Relaxed crystal structures

RbLiSnO2 (C2/m), relaxed in vdW-DF-cx:
{"group": "C2/m", "cell": {"a": 14.012, "b": 3.39, "c": 9.948, "beta": 126.45}, "sites": [["Rb", "4i", 0.0134, 0, 0.2178], ["Li", "4i", 0.2588, 0, 0.9235], ["Sn", "4i", 0.308, 0, 0.3438], ["O", "4i", 0.3106, 0, 0.7752], ["O", "4i", 0.329, 0, 0.1581]]}

LiNbO3 (R3c), relaxed in vdW-DF-cx:
{"group": "R3c", "cell": {"a": 5.147, "c": 13.856}, "sites": [["Li", "6a", 0, 0, 0.28], ["Nb", "6a", 0, 0, -0.0022], ["O", "18b", 0.0458, 0.344, 0.0618]]}

LiBa2TcO6 (Fm-3m), relaxed in vdW-DF-cx:
{"group": "Fm-3m", "cell": {"a": 8.039}, "sites": [["Ba", "8c", 0.25, 0.25, 0.25], ["Li", "4b", 0.5, 0.5, 0.5], ["Tc", "4a", 0, 0, 0], ["O", "24e", 0.2342, 0, 0]]}

Li2GeTeO6 (R3), relaxed in vdW-DF-cx:
{"group": "R3", "cell": {"a": 5.039, "c": 14.347}, "sites": [["Li", "3a", 0, 0, 0.37], ["Li", "3a", 0, 0, 0.6383], ["Ge", "3a", 0, 0, 0.165], ["Te", "3a", 0, 0, 0.8464], ["O", "9b", 0.3165, 0.0259, 0.2487], ["O", "9b", 0.6731, 0.9673, 0.7644]]}

LiSbTeO6 (P312), relaxed in vdW-DF-cx:
{"group": "P312", "cell": {"a": 5.203, "c": 4.737}, "sites": [["Li", "1a", 0, 0, 0], ["Sb", "1d", "1/3", "2/3", 0.5], ["Te", "1f", "2/3", "1/3", 0.5], ["O", "6l", 0.3674, 0.0079, 0.2707]]}

LiNbTeO6 (P312), relaxed in vdW-DF-cx:
{"group": "P312", "cell": {"a": 5.235, "c": 4.707}, "sites": [["Li", "1a", 0, 0, 0], ["Nb", "1d", "1/3", "2/3", 0.5], ["Te", "1f", "2/3", "1/3", 0.5], ["O", "6l", 0.3718, 0.0075, 0.2729]]}

LiNbTeO6 (P3), relaxed in vdW-DF-cx:
{"group": "P3", "cell": {"a": 5.231, "c": 4.705}, "sites": [["Li", "1a", 0, 0, 0], ["Nb", "1b", "1/3", "2/3", 0.5058], ["Te", "1c", "2/3", "1/3", 0.4544], ["O", "3d", 0.3694, -0.0003, 0.2451], ["O", "3d", -0.0149, -0.3734, 0.699]]}

LiSbPoO6 (P312), relaxed in vdW-DF-cx:
{"group": "P312", "cell": {"a": 5.352, "c": 4.747}, "sites": [["Li", "1a", 0, 0, 0], ["Sb", "1d", "1/3", "2/3", 0.5], ["Po", "1f", "2/3", "1/3", 0.5], ["O", "6l", 0.3567, -0.0078, 0.2649]]}

LiTlO2 (I41/amd), relaxed in vdW-DF-cx:
{"group": "I4_1/amd", "origin": 1, "cell": {"a": 4.602, "c": 9.071}, "sites": [["Tl", "4a", 0, 0, 0], ["Li", "4b", 0, 0, 0.5], ["O", "8e", 0, 0, 0.2475]]}

LiSbTeO6 (R3), relaxed in vdW-DF-cx:
{"group": "R3", "cell": {"a": 5.225, "c": 14.904}, "sites": [["Li", "3a", 0, 0, 0.375], ["Sb", "3a", 0, 0, 0.1694], ["Te", "3a", 0, 0, 0.8453], ["O", "9b", 0.3321, 0.0487, 0.249], ["O", "9b", 0.6815, 0.9786, 0.7673]]}
